Relaxed crystal structures

RbNaNiP2 (Cmcm), relaxed in r2SCAN:
{"group": "Cmcm", "cell": {"a": 6.558, "b": 12.18, "c": 5.548}, "sites": [["Rb", "4c", 0, 0.396, 0.25], ["Na", "4c", 0, 0.7907, 0.25], ["Ni", "4a", 0, 0, 0], ["P", "8g", 0.1659, 0.1124, 0.25]]}

Rb3P (Fm-3m), relaxed in r2SCAN:
{"group": "Fm-3m", "cell": {"a": 8.296}, "sites": [["P", "4a", 0, 0, 0], ["Rb", "4b", 0.5, 0.5, 0.5], ["Rb", "8c", 0.25, 0.25, 0.25]]}

RbNa2P (Fm-3m), relaxed in r2SCAN:
{"group": "Fm-3m", "cell": {"a": 7.34}, "sites": [["P", "4a", 0, 0, 0], ["Rb", "4b", 0.5, 0.5, 0.5], ["Na", "8c", 0.25, 0.25, 0.25]]}

Rb3P (P63/mmc), relaxed in r2SCAN:
{"group": "P6_3/mmc", "cell": {"a": 5.966, "c": 10.524}, "sites": [["P", "2c", "1/3", "2/3", 0.25], ["Rb", "2b", 0, 0, 0.25], ["Rb", "4f", "1/3", "2/3", 0.5807]]}

NaP (C2221), relaxed in r2SCAN:
{"group": "C222_1", "cell": {"a": 6.796, "b": 10.333, "c": 5.524}, "sites": [["Na", "8c", 0.2416, 0.15, 0.3814], ["P", "8c", 0.1319, 0.0834, 0.871]]}

Na2P3 (Fmmm), relaxed in r2SCAN:
{"group": "Fmmm", "cell": {"a": 8.611, "b": 13.238, "c": 7.716}, "sites": [["Na", "8g", 0.2591, 0, 0], ["Na", "8f", 0.25, 0.25, 0.25], ["P", "8h", 0, 0.1638, 0], ["P", "16m", 0, 0.0816, 0.2424]]}
